Relaxed crystal structures

TlAuO2 (R-3m), relaxed in r2SCAN+rVV10:
{"group": "R-3m", "cell": {"a": 3.447, "c": 18.742}, "sites": [["Tl", "3a", 0, 0, 0], ["Au", "3b", 0, 0, 0.5], ["O", "6c", 0, 0, 0.3923]]}

LaLuO2 (R-3m), relaxed in r2SCAN+rVV10:
{"group": "R-3m", "cell": {"a": 3.385, "c": 17.956}, "sites": [["La", "3a", 0, 0, 0], ["Lu", "3b", 0, 0, 0.5], ["O", "6c", 0, 0, 0.2294]]}

GaMoO2 (P2/c), relaxed in r2SCAN+rVV10:
{"group": "P2/c", "cell": {"a": 6.906, "b": 2.83, "c": 4.77, "beta": 103.4}, "sites": [["Ga", "2e", 0, 0.2467, 0.25], ["Mo", "2f", 0.5, 0.7011, 0.25], ["O", "4g", 0.3021, 0.2143, 0.3511]]}

TlAuO2 (R-3m), relaxed in PBEsol:
{"group": "R-3m", "cell": {"a": 3.465, "c": 18.711}, "sites": [["Tl", "3a", 0, 0, 0], ["Au", "3b", 0, 0, 0.5], ["O", "6c", 0, 0, 0.3928]]}

InSnO2 (R-3m), relaxed in PBEsol:
{"group": "R-3m", "cell": {"a": 3.276, "c": 20.341}, "sites": [["In", "3a", 0, 0, 0], ["Sn", "3b", 0, 0, 0.5], ["O", "6c", 0, 0, 0.3875]]}

AgZn2Al (R-3m), relaxed in r2SCAN+rVV10:
{"group": "R-3m", "cell": {"a": 2.86, "c": 25.9}, "sites": [["Ag", "3a", 0, 0, 0], ["Zn", "6c", 0, 0, 0.2493], ["Al", "3b", 0, 0, 0.5]]}

ScSnO2 (R-3m), relaxed in r2SCAN+rVV10:
{"group": "R-3m", "cell": {"a": 3.194, "c": 20.016}, "sites": [["Sc", "3a", 0, 0, 0], ["Sn", "3b", 0, 0, 0.5], ["O", "6c", 0, 0, 0.3857]]}

LiMoO2 (R-3m), relaxed in r2SCAN+rVV10:
{"group": "R-3m", "cell": {"a": 2.761, "c": 15.999}, "sites": [["Li", "3a", 0, 0, 0], ["Mo", "3b", 0, 0, 0.5], ["O", "6c", 0, 0, 0.2537]]}

YScO2 (R-3m), relaxed in r2SCAN+rVV10:
{"group": "R-3m", "cell": {"a": 3.549, "c": 18.248}, "sites": [["Y", "3a", 0, 0, 0], ["Sc", "3b", 0, 0, 0.5], ["O", "6c", 0, 0, 0.3898]]}

LuCuO2 (R-3m), relaxed in r2SCAN+rVV10:
{"group": "R-3m", "cell": {"a": 3.412, "c": 17.052}, "sites": [["Lu", "3a", 0, 0, 0], ["Cu", "3b", 0, 0, 0.5], ["O", "6c", 0, 0, 0.3938]]}

ScMoO2 (P2/c), relaxed in r2SCAN+rVV10:
{"group": "P2/c", "cell": {"a": 6.536, "b": 3.106, "c": 5.402, "beta": 106.14}, "sites": [["Sc", "2e", 0, 0.2449, 0.25], ["Mo", "2f", 0.5, 0.6758, 0.25], ["O", "4g", 0.1691, 0.2582, 0.6397]]}

MoPd3 (R-3m), relaxed in r2SCAN+rVV10:
{"group": "R-3m", "cell": {"a": 2.755, "c": 27.021}, "sites": [["Mo", "3a", 0, 0, 0], ["Pd", "3b", 0, 0, 0.5], ["Pd", "6c", 0, 0, 0.2518]]}
